Relaxed structures from a DFT study of gaseous RuF2(OH); name: difluoro(hydroxo)ruthenium

They can include metastable forms and fragments. An ion may have rearranged or come apart. Learned potentials proposed many of the starting structures.

The neutral form of RuF2(OH) (2 F, 1 H, 1 O and 1 Ru atoms, quartet), relaxed in ωB97X-D3(BJ):
5
pbc="F F F"
Ru 0.231 0.666 -0.19
F 0.62 0.317 -1.974
F 0.307 1.429 1.503
O -0.827 -0.819 0.187
H -0.331 -1.594 0.475

The cation of RuF2(OH) (2 F, 1 H, 1 O and 1 Ru atoms, charge +1, triplet), relaxed in ωB97X-D3(BJ):
5
pbc="F F F"
Ru 0.129 0.554 0.036
F 0.459 1.191 -1.57
F 0.72 0.947 1.645
O -0.865 -0.907 -0.002
H -0.442 -1.784 -0.108

The anion of RuF2(OH) (2 F, 1 H, 1 O and 1 Ru atoms, charge -1, quintet), relaxed in ωB97X-D3(BJ):
5
pbc="F F F"
Ru 0.079 0.469 0.335
F 0.932 0.445 -1.535
F 0.48 2.161 1.295
O -0.824 -1.309 0.368
H -0.667 -1.766 -0.464
